Relaxed surfaces of Li2Cr2O7 (P21/c)

Miller indices refer to the conventional cell with roughly a = 6.6 Å, b = 8.2 Å, c = 9.3 Å, beta = 100.4°. A slab's termination, or an adsorbate's site, needn't be the most stable one. Unless it was free, the lattice is the bulk crystal's, which may come from another functional.

A (100) slab (16 Cr, 16 Li and 56 O atoms), relaxed in r2SCAN+rVV10:
88
Lattice="8.2162 0 0 0 9.3152 0 0 0 27.9202" pbc="T T F"
O 1.293 3.65 7.044
O 2.815 8.308 7.044
O 0.929 0.524 8.294
O 3.179 5.181 8.294
Cr 2.13 3.719 8.366
Cr 1.978 8.377 8.366
O 3.174 2.496 8.466
O 0.934 7.154 8.466
O 7.052 2.131 9.016
O 5.273 6.788 9.016
Li 5.023 2.379 9.054
Li 7.301 7.037 9.054
Cr 7.956 0.869 9.483
Cr 4.368 5.527 9.483
O 5.316 4.222 9.636
O 7.008 8.879 9.636
O 1.129 3.77 9.666
O 2.979 8.427 9.666
Li 7.327 3.93 9.897
Li 4.997 8.588 9.897
O 4.772 1.19 10.565
O 7.552 5.848 10.565
O 0.524 1.172 10.863
O 3.584 5.829 10.863
Li 1.055 3.044 11.576
Li 3.053 7.702 11.576
O 3.118 2.905 11.693
O 0.99 7.563 11.693
O 7.182 3.214 11.769
O 5.142 7.872 11.769
Cr 3.965 1.562 11.916
Cr 0.143 6.219 11.916
O 3.002 0.347 12.345
O 1.106 5.005 12.345
Li 0.902 0.314 12.648
Li 3.206 4.971 12.648
O 5.194 4.566 12.789
O 7.131 9.224 12.789
Cr 6.192 3.354 13.037
Cr 6.132 8.011 13.037
O 5.137 1.916 13.205
O 7.187 6.574 13.205
O 1.176 2.197 13.54
O 2.932 6.855 13.54
O 7.04 3.627 14.38
O 5.284 8.284 14.38
O 3.079 3.908 14.715
O 1.029 8.565 14.715
Cr 2.024 2.47 14.883
Cr 2.084 7.128 14.883
O 3.023 1.258 15.131
O 1.086 5.915 15.131
Li 5.01 0.853 15.272
Li 7.314 5.51 15.272
O 7.11 0.819 15.576
O 5.214 5.477 15.576
Cr 4.252 4.262 16.004
Cr 8.073 8.92 16.004
O 1.034 2.61 16.152
O 5.098 2.919 16.227
O 3.074 7.267 16.152
O 7.227 7.577 16.227
Li 7.161 2.78 16.344
Li 5.163 7.437 16.344
O 7.692 4.652 17.058
O 4.632 9.31 17.058
O 3.444 4.634 17.355
O 0.664 9.291 17.355
Li 0.889 1.894 18.023
Li 3.219 6.551 18.023
O 2.9 1.602 18.284
O 7.087 2.054 18.255
O 1.208 6.26 18.284
O 5.237 6.712 18.255
Cr 3.848 0.297 18.438
Cr 0.26 4.955 18.438
Li 3.193 3.445 18.866
O 1.165 3.693 18.904
Li 0.915 8.102 18.866
O 2.944 8.351 18.904
O 5.042 3.328 19.454
O 7.283 7.985 19.454
O 5.037 0.643 19.626
Cr 6.086 2.105 19.554
O 7.287 5.3 19.626
Cr 6.238 6.763 19.554
O 6.923 2.174 20.876
O 5.401 6.832 20.876

A (10-2) slab (24 Cr, 24 Li and 84 O atoms), relaxed in r2SCAN+rVV10 with the first 60 atoms held:
132
Lattice="8.2162 0 0 0 14.6583 0 0 0 29.6105" pbc="T T F"
O 5.269 3.249 12.269
O 1.031 3.658 12.252
O 7.055 10.578 12.269
O 3.077 10.987 12.252
Cr 8.082 4.976 12.537
Cr 4.243 12.306 12.537
O 4.798 6.116 12.653
O 7.526 13.445 12.653
O 0.69 6.322 12.863
O 3.418 13.651 12.863
Cr 0.135 0.132 12.98
Cr 3.973 7.462 12.98
O 2.947 1.86 13.247
O 1.161 9.189 13.247
O 7.185 1.451 13.264
O 5.139 8.78 13.264
Cr 2.08 3.17 13.615
Cr 2.028 10.499 13.615
O 7.192 4.537 13.798
O 5.132 11.866 13.798
Li 5.107 4.511 13.951
Li 7.218 11.84 13.951
O 3.052 4.382 14.058
O 1.056 11.711 14.058
O 3.047 7.262 14.282
O 1.061 14.591 14.282
Li 3.159 0.186 14.494
Li 0.949 7.515 14.494
O 5.191 0.058 14.803
O 1.083 2.831 14.807
O 7.133 7.387 14.803
O 3.025 10.16 14.807
Li 7.267 2.703 15.116
Li 5.057 10.032 15.116
O 5.169 2.956 15.329
O 7.155 10.285 15.329
O 5.164 5.836 15.552
O 7.16 13.165 15.552
Li 3.11 5.707 15.659
Li 0.998 13.036 15.659
O 1.024 5.68 15.812
O 3.084 13.009 15.812
Cr 6.136 7.048 15.996
Cr 6.189 14.377 15.996
O 3.077 1.437 16.346
O 1.031 8.767 16.346
O 7.055 1.029 16.363
O 5.269 8.358 16.363
Cr 4.243 2.756 16.631
Cr 8.082 10.085 16.631
O 7.526 3.896 16.748
O 4.798 11.225 16.748
O 3.418 4.101 16.957
O 0.69 11.431 16.957
Cr 0.135 5.241 17.074
Cr 3.973 12.57 17.074
O 2.947 6.969 17.342
O 1.161 14.298 17.342
O 7.185 6.56 17.358
O 5.139 13.889 17.358
O 5.193 6.83 6.823
O 7.132 14.159 6.823
O 3.043 5.783 8.118
O 1.065 13.112 8.118
Cr 4.442 6.875 8.196
Cr 7.882 14.204 8.196
O 0.234 1.025 8.467
O 3.874 8.354 8.467
O 1.142 4.12 9.119
O 2.966 11.449 9.119
O 5.44 6.388 9.417
O 6.885 13.717 9.417
Cr 2.05 5.39 9.487
Cr 2.058 12.719 9.487
Li 0.391 2.47 9.613
Li 3.718 9.799 9.613
O 1.087 6.65 9.915
O 3.021 13.979 9.915
Li 7.28 6.671 9.981
Li 5.045 14 9.981
O 7.046 2.257 10.675
O 3.065 5.02 10.667
O 5.278 9.586 10.675
O 1.043 12.349 10.667
Li 5.056 5.137 10.987
Li 7.268 12.466 10.987
O 7.157 5.156 11.23
O 5.167 12.485 11.23
O 5.066 0.752 11.443
O 7.258 8.081 11.443
Li 3.028 0.467 11.615
Li 1.08 7.796 11.615
O 1.014 0.542 11.709
O 3.095 7.872 11.709
Cr 6.092 1.924 11.902
Cr 6.232 9.253 11.902
Cr 1.984 0.964 17.708
Cr 2.124 8.293 17.708
O 5.122 2.346 17.902
O 7.203 9.675 17.902
Li 7.136 2.422 17.996
Li 5.188 9.751 17.996
O 0.958 2.137 18.168
O 3.15 9.466 18.168
O 1.059 5.061 18.381
O 3.049 12.39 18.381
Li 3.16 5.081 18.624
Li 0.948 12.41 18.624
O 2.938 0.631 18.935
O 5.151 5.198 18.944
O 1.17 7.961 18.935
O 7.173 12.527 18.944
Li 0.937 3.547 19.629
Li 3.172 10.876 19.629
O 7.129 3.567 19.696
O 5.195 10.897 19.696
Li 4.499 0.419 19.998
Li 7.826 7.748 19.998
Cr 6.166 4.828 20.123
Cr 6.158 12.157 20.123
O 2.777 3.83 20.193
O 1.331 11.159 20.193
O 7.074 6.098 20.491
O 5.25 13.427 20.491
O 4.342 1.864 21.144
O 7.983 9.193 21.144
Cr 3.774 3.343 21.414
Cr 0.334 10.672 21.414
O 5.173 4.435 21.492
O 7.151 11.764 21.492
O 3.023 3.387 22.787
O 1.085 10.717 22.787

A (10-1) slab (16 Cr, 16 Li and 56 O atoms), relaxed in r2SCAN+rVV10 with the first 46 atoms held:
88
Lattice="8.2162 0 0 0 10.3902 0 0 0 29.455" pbc="T T F"
Cr 2.08 1.769 11.425
O 0.69 4.962 11.976
O 7.192 2.954 12.133
O 3.052 2.708 12.311
Li 5.107 2.869 12.263
Cr 6.189 8.049 12.254
O 1.083 0.988 12.388
Cr 3.973 5.964 12.533
Li 7.267 0.748 12.621
O 5.169 0.897 12.916
O 7.055 9.108 13.108
O 5.139 7.064 13.314
O 3.077 9.491 13.253
O 1.161 7.446 13.459
O 3.047 5.267 13.651
Li 0.949 5.416 13.946
Cr 4.243 0.2 14.034
O 7.133 5.176 14.179
Li 3.11 3.295 14.304
O 5.164 3.456 14.256
Cr 2.028 8.505 14.313
O 1.024 3.211 14.434
O 7.526 1.202 14.591
O 3.418 1.308 14.864
O 5.132 9.69 15.021
Cr 6.136 4.395 15.142
O 1.056 9.444 15.199
Li 7.218 9.605 15.151
O 3.025 7.724 15.276
Cr 0.135 2.31 15.421
Li 5.057 7.484 15.509
O 7.155 7.633 15.804
O 5.269 5.454 15.996
O 1.031 5.837 16.141
O 7.185 3.41 16.202
O 2.947 3.792 16.347
O 1.061 1.613 16.539
Li 3.159 1.762 16.834
Cr 8.082 6.936 16.922
O 5.191 1.522 17.068
O 7.16 10.192 17.144
Cr 2.08 4.851 17.201
Li 0.998 10.031 17.192
O 3.084 9.947 17.322
O 4.798 7.938 17.479
Cr 6.189 0.741 18.03
O 5.2 7.96 6.552
O 3.078 6.514 7.407
O 1.173 4.618 7.655
Cr 4.476 7.484 7.854
Cr 2.076 5.578 8.505
O 3.928 8.758 8.67
O 5.506 6.585 8.795
O 3.099 4.726 9.418
Li 7.355 6.426 9.366
O 1.1 6.548 9.434
Li 4.996 5.003 9.748
O 7.144 4.519 10.007
O 1.026 2.768 10.408
Li 3.649 9.404 10.363
O 2.935 0.757 10.523
Cr 8.084 3.849 11.136
O 5.231 8.859 11.277
Li 1.058 6.804 11.39
O 7.186 7.143 11.359
O 3.106 6.85 11.529
O 4.814 4.855 11.7
O 0.706 8.046 17.755
O 7.214 6.05 17.926
O 3.078 5.757 18.096
Li 5.166 6.096 18.065
O 1.123 4.042 18.178
Cr 3.976 9.051 18.319
O 7.043 1.753 18.932
O 5.134 10.133 19.047
Li 7.758 3.496 19.092
O 3.036 8.382 19.448
Li 0.888 7.897 19.707
O 5.208 6.352 20.021
O 7.207 8.174 20.037
Li 3.247 6.474 20.089
O 1.397 6.316 20.66
O 8.036 4.142 20.785
Cr 6.184 7.322 20.95
Cr 0.368 5.416 21.601
O 5.281 8.282 21.8
O 7.186 6.387 22.048
O 1.092 4.94 22.903

A (11-1) slab (24 Cr, 24 Li and 84 O atoms), relaxed in r2SCAN+rVV10 with the first 72 atoms held:
132
Lattice="10.3902 0 0 3.082 10.0434 0 0 0 31.5577" pbc="T T F"
O 7.446 2.473 11.865
Li 9.605 5.213 12.007
O 11.912 7.973 12.409
O 7.633 5.64 12.506
O 7.938 8.531 12.52
O 3.211 3.146 12.584
Cr 9.046 9.683 12.724
O 9.491 0.787 12.798
O 3.41 5.844 12.848
Cr 2.31 4.441 12.879
O 5.267 1.04 13.107
Cr 8.505 2.255 13.062
O 9.444 3.56 13.228
Li 5.951 8.601 13.156
O 10.192 6.407 13.605
Li 3.295 1.365 13.677
O 3.979 8.926 13.726
Cr 11.131 7.711 13.77
O 5.837 4.122 13.984
Cr 6.936 5.525 13.953
O 10.146 9.179 14.034
Cr 0.2 0.283 14.108
O 6.036 6.82 14.249
O 1.308 1.435 14.312
O 1.613 4.326 14.327
O 7.724 1.993 14.423
Li 3.83 7.039 14.691
Li 10.031 4.753 14.825
O 6.538 9.7 14.819
O 12.19 7.493 14.967
O 8.044 5.328 15.106
O 3.792 2.674 15.255
O 9.69 0.123 15.427
Cr 4.851 3.873 15.455
O 4.07 5.243 15.669
Li 7.484 0.465 15.783
Li 1.762 2.779 15.775
O 8.258 8.045 15.889
O 9.947 3.122 16.131
Cr 7.477 9.415 16.103
O 5.454 0.571 16.303
O 4.284 7.96 16.451
O 10.528 5.795 16.591
O 5.79 3.588 16.738
Li 12.687 8.535 16.733
Li 8.498 6.249 16.866
O 1.522 1.251 17.135
O 7.938 1.81 17.245
O 10.715 8.962 17.231
O 6.293 6.468 17.309
Cr 9.046 2.962 17.45
O 2.182 4.109 17.524
Cr 5.392 7.763 17.605
O 6.492 9.166 17.573
O 8.349 4.362 17.832
Cr 11.587 5.577 17.787
Li 5.951 1.88 17.881
O 2.136 6.882 17.953
O 13.274 9.729 18.33
Li 6.377 4.687 18.402
Cr 0.741 0.989 18.496
O 3.979 2.204 18.451
O 8.919 7.444 18.71
Cr 10.018 8.847 18.678
O 10.146 2.457 18.759
Cr 3.282 3.605 18.833
O 6.036 0.099 18.974
O 4.39 4.757 19.038
O 10.806 5.315 19.148
O 4.695 7.648 19.052
Li 2.723 8.075 19.55
O 1.8 0.771 19.692
O 7.172 8.434 6.813
O 4.502 2.153 7.609
O 9.247 6.973 7.897
Cr 8.01 8.283 8.131
O 8.82 9.637 8.491
Li 2.756 5.384 8.764
O 11.213 5.288 8.852
Cr 3.883 2.184 9.044
O 2.789 0.827 9.22
Cr 10.322 6.624 9.18
O 3.026 3.568 9.257
O 7.092 7.798 9.367
O 11.294 7.878 9.387
Li 6.436 0.745 9.778
Li 1.216 3.706 10.017
O 5.063 2.044 10.169
O 3.344 6.521 10.176
O 3.788 9.441 10.317
O 9.425 6.396 10.514
Cr 1.719 0.599 10.607
Li 12.715 8.262 10.624
O 0.902 1.975 10.749
O 5.155 4.786 11.052
Li 7.514 7.16 11.133
Cr 4.376 6.13 11.378
O 9.894 9.815 11.38
O 5.409 7.322 11.649
O 11.596 4.656 11.713
O 2.597 0.314 11.94
Li 5.475 2.867 11.956
Li 3.771 0.378 19.602
O 6.649 2.931 19.618
O 11.122 8.632 19.845
O 6.919 5.966 19.909
O 2.434 3.473 20.178
Cr 7.952 7.158 20.18
Li 4.814 6.128 20.424
O 7.173 8.502 20.506
O 8.344 1.27 20.809
Li 10.003 5.026 20.934
Cr 7.527 2.645 20.951
O 2.903 6.892 21.044
O 8.541 3.847 21.241
O 4.183 1.2 21.389
O 8.984 6.767 21.381
Li 11.112 9.582 21.541
Li 2.81 2.5 21.78
O 11.425 5.41 22.171
O 5.236 5.49 22.191
O 6.457 2.418 22.338
O 9.303 9.72 22.3
Cr 12.396 6.664 22.378
Cr 5.363 1.061 22.514
O 11.506 8.001 22.706
Li 9.572 7.905 22.794
O 3.508 3.651 23.067
Cr 4.318 5.005 23.426
O 3.081 6.315 23.661
O 4.745 1.092 23.949
O 5.156 4.854 24.744

A (10-1) slab (16 Cr, 16 Li and 56 O atoms), relaxed in r2SCAN+rVV10:
88
Lattice="8.2162 0 0 0 10.3902 0 0 0 26.5669" pbc="T T F"
O 7.418 4.431 6.921
O 1.093 2.597 7.47
O 2.836 0.455 7.735
Cr 8.102 3.711 8.128
O 5.349 8.836 8.205
Li 3.447 9.099 8.349
Cr 2.027 1.583 8.548
O 3.015 6.947 8.543
O 7.362 7.195 8.474
O 4.696 4.887 8.661
Li 0.994 6.671 8.701
O 7.019 2.826 8.977
O 0.662 4.807 9.066
Cr 6.287 8.08 9.26
O 3.047 2.528 9.399
Li 5.071 2.957 9.361
O 0.967 0.884 9.521
Cr 3.948 6.01 9.502
Li 7.22 0.914 9.847
O 5.167 0.892 10.054
O 5.168 7.076 10.246
O 7.032 9.16 10.2
O 3.104 9.467 10.374
O 3.059 5.303 10.65
O 1.164 7.434 10.571
Li 0.938 5.284 11.01
Cr 4.249 0.194 11.173
Li 3.093 3.263 11.341
O 5.142 3.47 11.345
O 7.119 5.178 11.277
Cr 2.036 8.488 11.428
O 1.02 3.203 11.563
O 7.5 1.217 11.764
O 3.413 1.294 12.001
Cr 6.115 4.406 12.237
Li 7.227 9.596 12.24
O 5.141 9.684 12.158
O 1.071 9.437 12.308
O 3.03 7.699 12.387
Cr 0.123 2.329 12.571
Li 5.066 7.485 12.607
O 7.171 7.613 12.876
O 5.256 5.469 13.092
O 1.047 5.806 13.249
O 7.17 3.44 13.318
O 2.96 3.777 13.475
O 1.045 1.634 13.691
Li 3.15 1.762 13.959
Cr 8.093 6.917 13.996
O 5.186 1.547 14.18
Cr 2.101 4.84 14.329
Li 0.989 10.04 14.326
O 7.145 10.2 14.258
O 3.075 9.952 14.409
O 4.803 7.952 14.566
O 0.717 8.029 14.803
O 7.197 6.043 15.004
Cr 6.181 0.758 15.139
O 3.074 5.777 15.222
Li 5.123 5.983 15.226
O 1.098 4.068 15.29
Cr 3.968 9.053 15.394
Li 7.278 3.962 15.557
O 5.157 3.943 15.917
O 7.052 1.812 15.996
O 5.112 10.17 16.193
O 3.048 2.17 16.321
O 1.184 0.086 16.367
O 3.05 8.354 16.513
Li 0.996 8.332 16.72
O 7.25 8.362 17.046
Cr 4.268 3.236 17.065
Li 3.145 6.289 17.206
O 5.17 6.718 17.168
Cr 1.929 1.167 17.307
O 7.554 4.439 17.501
O 1.197 6.42 17.59
Li 7.222 2.576 17.866
O 3.52 4.359 17.906
O 5.202 2.3 18.024
Cr 6.189 7.663 18.019
O 0.854 2.051 18.093
Li 4.769 0.147 18.218
O 2.868 0.41 18.362
Cr 0.114 5.535 18.438
O 5.38 8.791 18.832
O 7.123 6.649 19.097
O 0.798 4.815 19.646

A (001) slab (16 Cr, 16 Li and 56 O atoms), relaxed in r2SCAN+rVV10:
88
Lattice="8.2162 0 0 0 6.547 0 0 0 33.6878" pbc="T T F"
O 3.324 5.348 7.023
O 4.949 0.681 7.827
Cr 4.105 5.924 8.255
Li 4.787 2.506 8.427
O 2.892 2.698 8.415
O 5.257 4.629 8.832
O 1.094 4.386 9.249
O 3.091 6.261 9.489
Cr 1.925 3.088 9.622
Li 1.073 6.356 9.708
O 7.219 6.335 9.82
O 0.925 1.843 9.942
Cr 6.239 5.105 10.223
Li 7.202 1.74 10.43
O 5.141 1.922 10.377
O 7.076 3.839 10.783
O 3.01 3.491 11.007
O 5.216 5.591 11.343
Cr 4.209 2.346 11.625
Li 3.191 5.689 11.61
O 1.069 6.049 11.745
O 3.428 1.07 12.219
O 7.519 1.391 12.339
O 5.112 3.028 12.77
Li 7.254 3.362 12.815
Cr 0.141 0.13 12.897
O 1.073 3.427 13.121
O 7.189 5.463 13.477
O 2.948 5.148 13.718
O 1.032 0.564 14.158
Li 3.117 0.633 14.245
Cr 2.079 3.904 14.259
O 5.164 0.619 14.414
O 3.045 2.674 14.669
Li 5.092 2.653 14.837
Cr 6.13 5.943 14.838
O 7.182 2.736 14.984
O 5.26 4.694 15.37
O 1.033 4.381 15.631
O 7.122 6.428 15.982
Cr 8.08 3.18 16.239
O 3.053 0.293 16.306
Li 0.952 6.522 16.299
O 0.684 1.924 16.829
O 4.792 2.215 16.859
Cr 3.972 0.959 17.449
O 7.162 3.846 17.381
Li 5.06 4.165 17.389
O 3.014 4.258 17.706
O 5.141 6.306 18.057
O 1.152 5.993 18.317
O 3.073 1.403 18.704
Cr 2.022 4.743 18.85
Li 0.984 1.487 18.851
O 7.153 1.465 19.019
O 1.056 3.52 19.274
Cr 6.187 0.236 19.429
Li 7.225 3.507 19.443
O 5.14 3.576 19.53
O 7.056 5.538 19.97
O 3.081 5.224 20.211
O 5.182 0.713 20.567
Cr 4.249 4.01 20.791
Li 3.146 0.777 20.873
O 1.004 1.112 20.918
O 3.411 2.748 21.349
O 7.536 3.07 21.469
O 5.177 4.637 21.943
Cr 0.101 1.793 22.063
Li 7.299 4.997 22.077
O 1.108 5.096 22.345
O 7.118 0.648 22.681
O 2.968 0.3 22.905
O 1.032 2.218 23.311
Li 3.094 2.399 23.258
Cr 2.131 5.582 23.465
O 5.033 2.297 23.746
O 3.111 4.352 23.868
Li 5.181 4.331 23.98
Cr 6.033 1.052 24.066
O 7.199 4.426 24.199
O 5.202 6.3 24.439
O 1.149 6.058 24.856
O 7 1.441 25.273
Li 0.679 1.633 25.261
Cr 8.213 4.762 25.433
O 0.841 3.458 25.861
O 7.432 5.338 26.664

A (100) slab (24 Cr, 24 Li and 84 O atoms), relaxed in r2SCAN+rVV10 with the first 56 atoms held:
132
Lattice="8.2162 0 0 0 9.3152 0 0 0 34.3629" pbc="T T F"
Cr 6.189 3.371 13.011
Cr 6.136 8.029 13.011
O 5.139 1.941 13.231
O 7.185 6.599 13.231
O 1.161 2.151 13.583
O 2.947 6.809 13.583
O 7.055 3.673 14.337
O 5.269 8.331 14.337
O 3.077 3.883 14.689
O 1.031 8.54 14.689
Cr 2.028 2.453 14.91
Cr 2.08 7.11 14.91
Li 5.057 0.91 15.215
O 3.025 1.243 15.18
Li 7.267 5.567 15.215
O 1.083 5.9 15.18
O 7.155 0.844 15.539
O 5.169 5.501 15.539
Cr 4.243 4.261 15.984
Cr 8.082 8.919 15.984
O 1.056 2.64 16.187
Li 7.218 2.796 16.249
O 5.132 2.943 16.199
O 3.052 7.298 16.187
Li 5.107 7.453 16.249
O 7.192 7.6 16.199
O 4.798 0.044 17.041
O 7.526 4.702 17.041
O 3.418 4.616 17.322
O 0.69 9.273 17.322
Li 0.998 1.865 18.114
Li 3.11 6.522 18.114
O 3.084 1.717 18.164
O 7.16 2.02 18.176
O 1.024 6.375 18.164
O 5.164 6.678 18.176
Cr 3.973 0.399 18.379
Cr 0.135 5.057 18.379
O 1.061 3.816 18.824
O 3.047 8.474 18.824
Li 3.159 3.751 19.148
Li 0.949 8.408 19.148
O 5.191 3.418 19.183
O 7.133 8.075 19.183
Cr 6.189 2.208 19.453
Cr 6.136 6.865 19.453
O 5.139 0.777 19.674
O 7.185 5.435 19.674
O 1.161 0.987 20.026
O 2.947 5.645 20.026
O 7.055 2.509 20.78
O 5.269 7.167 20.78
O 3.077 2.719 21.132
O 1.031 7.377 21.132
Cr 2.028 1.289 21.352
Cr 2.08 5.946 21.352
O 1.291 3.634 7.061
O 2.817 8.292 7.061
O 0.932 0.52 8.294
O 3.176 5.178 8.294
Cr 2.13 3.715 8.381
Cr 1.978 8.373 8.381
O 3.175 2.493 8.492
O 0.933 7.151 8.492
O 7.06 2.134 9.021
O 5.265 6.791 9.021
Li 5.027 2.383 9.076
Li 7.297 7.04 9.076
Cr 7.963 0.87 9.486
Cr 4.362 5.528 9.486
O 5.315 4.226 9.641
O 7.009 8.884 9.641
O 1.131 3.777 9.682
O 2.978 8.435 9.682
Li 7.333 3.937 9.889
Li 4.991 8.595 9.889
O 4.775 1.198 10.592
O 7.549 5.856 10.592
O 0.538 1.166 10.864
O 3.57 5.823 10.864
Li 1.042 3.035 11.595
Li 3.066 7.692 11.595
O 3.1 2.894 11.717
O 7.172 3.199 11.742
O 1.008 7.552 11.717
O 5.152 7.857 11.742
Cr 3.965 1.564 11.942
Cr 0.143 6.221 11.942
O 3.021 0.337 12.374
O 1.087 4.994 12.374
Li 0.912 0.3 12.665
O 5.195 4.583 12.742
Li 3.196 4.957 12.665
O 7.129 9.241 12.742
O 3.021 0.077 21.621
O 1.087 4.735 21.621
Li 7.304 4.361 21.698
Li 5.02 9.018 21.698
O 5.195 4.324 21.989
O 7.129 8.981 21.989
Cr 4.251 3.097 22.421
Cr 8.073 7.754 22.421
O 1.044 1.461 22.621
O 5.116 1.766 22.646
O 3.064 6.119 22.621
O 7.209 6.424 22.646
Li 7.174 1.626 22.768
Li 5.15 6.283 22.768
O 7.678 3.494 23.499
O 4.646 8.152 23.499
O 3.441 3.462 23.771
O 0.667 8.12 23.771
Li 0.883 0.723 24.474
Li 3.225 5.381 24.474
O 2.901 0.434 24.722
O 7.086 0.883 24.681
O 1.207 5.091 24.722
O 5.239 5.54 24.681
Cr 0.254 3.79 24.877
Cr 3.854 8.447 24.877
Li 3.189 2.278 25.287
O 1.156 2.527 25.342
Li 0.919 6.935 25.287
O 2.952 7.184 25.342
O 5.042 2.167 25.871
O 7.283 6.825 25.871
Cr 6.086 0.945 25.982
Cr 6.238 5.603 25.982
O 7.284 4.14 26.069
O 5.04 8.798 26.069
O 6.925 1.026 27.302
O 5.4 5.684 27.302

A (10-1) slab (24 Cr, 24 Li and 84 O atoms), relaxed in r2SCAN+rVV10 with the first 58 atoms held:
132
Lattice="8.2162 0 0 0 10.3902 0 0 0 32.3431" pbc="T T F"
O 1.056 9.444 12.311
O 3.025 7.724 12.388
Cr 0.135 2.31 12.533
Li 5.057 7.484 12.621
O 7.155 7.633 12.916
O 5.269 5.454 13.108
O 7.185 3.41 13.314
O 1.031 5.837 13.253
O 2.947 3.792 13.459
O 1.061 1.613 13.651
Li 3.159 1.762 13.946
Cr 8.082 6.936 14.034
O 5.191 1.522 14.179
Cr 2.08 4.851 14.313
Li 0.998 10.031 14.304
O 7.16 10.192 14.256
O 3.084 9.947 14.434
O 4.798 7.938 14.591
O 0.69 8.044 14.864
O 7.192 6.036 15.021
Cr 6.189 0.741 15.142
O 3.052 5.79 15.199
Li 5.107 5.951 15.151
O 1.083 4.07 15.276
Cr 3.973 9.046 15.421
Li 7.267 3.83 15.509
O 5.169 3.979 15.804
O 7.055 1.8 15.996
O 3.077 2.182 16.141
O 5.139 10.146 16.202
O 1.161 0.138 16.347
O 3.047 8.349 16.539
Li 0.949 8.498 16.834
Cr 4.243 3.282 16.922
O 5.164 6.538 17.144
O 7.133 8.258 17.068
Cr 2.028 1.197 17.201
Li 3.11 6.377 17.192
O 1.024 6.293 17.322
O 7.526 4.284 17.479
O 3.418 4.39 17.752
O 5.132 2.382 17.909
Li 7.218 2.297 18.039
Cr 6.136 7.477 18.03
O 1.056 2.136 18.087
O 3.025 0.416 18.164
Cr 0.135 5.392 18.309
Li 5.057 0.176 18.397
O 7.155 0.325 18.692
O 5.269 8.536 18.884
O 1.031 8.919 19.029
O 7.185 6.492 19.09
O 2.947 6.874 19.236
O 1.061 4.695 19.427
Li 3.159 4.844 19.722
Cr 8.082 10.018 19.811
O 7.16 2.884 20.033
O 5.191 4.604 19.956
O 7.422 4.439 6.916
O 1.101 2.609 7.463
O 2.845 0.464 7.722
Cr 8.105 3.717 8.123
O 5.344 8.833 8.206
Li 3.446 9.108 8.346
Cr 2.032 1.588 8.538
O 3.013 6.947 8.548
O 7.358 7.19 8.472
O 4.692 4.886 8.666
Li 0.991 6.674 8.699
O 7.021 2.827 8.967
O 0.66 4.813 9.065
Cr 6.284 8.076 9.259
O 3.048 2.528 9.398
Li 5.075 2.957 9.359
O 0.967 0.882 9.501
Cr 3.946 6.011 9.507
Li 7.218 0.901 9.821
O 5.167 0.889 10.045
O 5.168 7.074 10.249
O 7.032 9.156 10.197
O 3.094 9.476 10.37
O 1.16 7.439 10.572
O 3.057 5.306 10.658
Li 0.94 5.297 11.012
Cr 4.248 0.195 11.166
Li 3.098 3.273 11.341
O 5.153 3.47 11.347
O 7.127 5.177 11.29
Cr 2.024 8.5 11.427
O 1.021 3.196 11.528
O 7.501 1.202 11.732
O 3.42 1.3 11.995
Cr 6.129 4.395 12.247
Li 7.216 9.593 12.247
O 5.135 9.681 12.15
Li 1 2.735 20.097
Cr 2.087 7.933 20.097
O 3.081 2.647 20.193
O 4.796 0.638 20.348
O 0.715 0.736 20.611
O 7.195 9.133 20.816
Cr 6.192 3.828 20.916
O 3.063 8.858 20.996
Li 5.119 9.056 21.002
O 1.089 7.151 21.053
Cr 3.969 1.743 21.177
Li 7.276 7.032 21.332
O 5.159 7.022 21.685
O 7.056 4.889 21.771
O 5.122 2.853 21.973
O 1.184 3.172 22.146
O 3.048 5.254 22.094
O 3.049 1.049 22.298
Li 0.998 1.036 22.522
O 7.249 1.056 22.842
Cr 4.27 6.317 22.836
O 5.168 9.801 22.945
Li 3.142 9.372 22.985
Cr 1.932 4.252 23.084
O 7.557 7.515 23.278
O 1.195 9.501 23.377
Li 7.225 5.654 23.644
O 3.524 7.443 23.677
Cr 6.184 0.35 23.805
O 5.203 5.381 23.795
O 0.858 5.138 23.872
Li 4.771 3.22 23.997
O 2.872 3.496 24.138
Cr 0.111 8.611 24.22
O 5.372 1.474 24.621
O 7.116 9.72 24.88
O 0.794 7.889 25.427
